Relaxed crystal structures

Mn5Os3 (Cmmm), relaxed in r2SCAN:
{"group": "Cmmm", "cell": {"a": 7.584, "b": 7.336, "c": 3.87}, "sites": [["Mn", "2a", 0, 0, 0], ["Mn", "4e", 0.25, 0.25, 0], ["Mn", "4h", 0.2648, 0, 0.5], ["Os", "2b", 0.5, 0, 0], ["Os", "4j", 0, 0.2334, 0.5]]}

Mn5Os3 (Amm2), no spin, relaxed in r2SCAN:
{"group": "Amm2", "cell": {"a": 4.092, "b": 5.214, "c": 8.904}, "sites": [["Os", "2a", 0, 0, 0], ["Mn", "2a", 0, 0, 0.5014], ["Mn", "4d", 0, 0.2502, 0.26], ["Os", "2b", 0.5, 0, 0.1801], ["Os", "2b", 0.5, 0, 0.6739], ["Mn", "4e", 0.5, 0.243, 0.4242]]}

Mn3CoGe4 (R3), relaxed in r2SCAN:
{"group": "R3", "cell": {"a": 6.765, "c": 8.185}, "sites": [["Mn", "9b", 0.0196, 0.7644, 0], ["Co", "3a", 0, 0, 0.5101], ["Ge", "3a", 0, 0, 0.2256], ["Ge", "9b", 0.1087, 0.3954, 0.4284]]}
